Relaxed structures from a DFT study of gaseous AsF; name: arsenic monofluoride

They can include metastable forms and fragments. An ion may have rearranged or come apart. Learned potentials proposed many of the starting structures.

The neutral form of AsF (1 As and 1 F atoms, triplet), relaxed in ωB97X-D3(BJ):
2
pbc="F F F"
As 0.811 0.172 -0.271
F -0.811 -0.172 0.271

The cation of AsF (1 As and 1 F atoms, charge +1, doublet), relaxed in ωB97X-D3(BJ):
2
pbc="F F F"
As 0.76 0.167 -0.288
F -0.76 -0.167 0.288

The anion of AsF (1 As and 1 F atoms, charge -1, doublet), relaxed in ωB97X-D3(BJ):
2
pbc="F F F"
As 0.863 0.162 -0.277
F -0.863 -0.162 0.277
